Relaxed structures from a DFT study of gaseous PH2(NCO); name: (isocyanato)phosphine

They can include metastable forms and fragments. An ion may have rearranged or come apart. Learned potentials proposed many of the starting structures.

The neutral form of PH2(NCO) (1 C, 2 H, 1 N, 1 O and 1 P atoms, singlet), relaxed in ωB97X-D3(BJ):
6
pbc="F F F"
P 0.762 -0.497 -0.871
H 0.097 -1.733 -1.059
H 0.173 0.069 -2.028
O -0.389 1.272 2.358
C -0.313 0.725 1.331
N -0.331 0.163 0.27

The cation of PH2(NCO) (1 C, 2 H, 1 N, 1 O and 1 P atoms, charge +1, doublet), relaxed in ωB97X-D3(BJ):
6
pbc="F F F"
P 0.519 -0.212 -1.028
H 1.178 -1.404 -0.675
H -0.281 -0.411 -2.162
O -0.537 1.032 2.4
C -0.447 0.68 1.322
N -0.431 0.316 0.144

The anion of PH2(NCO) (1 C, 2 H, 1 N, 1 O and 1 P atoms, charge -1, doublet), relaxed in ωB97X-D3(BJ):
6
pbc="F F F"
P 0.691 -0.321 -1.421
H 1.317 -1.371 -0.707
H -0.429 -1.118 -1.76
O -0.405 2.028 1.793
C -0.526 0.931 1.291
N -0.648 -0.149 0.804

The neutral form of PH(NCO) (1 C, 1 H, 1 N, 1 O and 1 P atoms, doublet), relaxed in ωB97X-D3(BJ):
5
pbc="F F F"
P -0.395 0.385 1.469
H -1.805 0.482 1.334
O 1.558 -0.551 -1.731
C 0.763 -0.289 -0.923
N -0.122 -0.026 -0.148

The cation of PH(NCO) (1 C, 1 H, 1 N, 1 O and 1 P atoms, charge +1, singlet), relaxed in ωB97X-D3(BJ):
5
pbc="F F F"
P -0.39 0.36 1.39
H -1.81 0.427 1.329
O 1.588 -0.496 -1.67
C 0.787 -0.265 -0.904
N -0.176 -0.027 -0.144

The anion of PH(NCO) (1 C, 1 H, 1 N, 1 O and 1 P atoms, charge -1, singlet), relaxed in ωB97X-D3(BJ):
5
pbc="F F F"
P -0.487 0.278 1.63
H -1.83 0.529 1.223
O 1.457 -0.521 -1.895
C 0.777 -0.269 -0.936
N 0.082 -0.017 -0.022
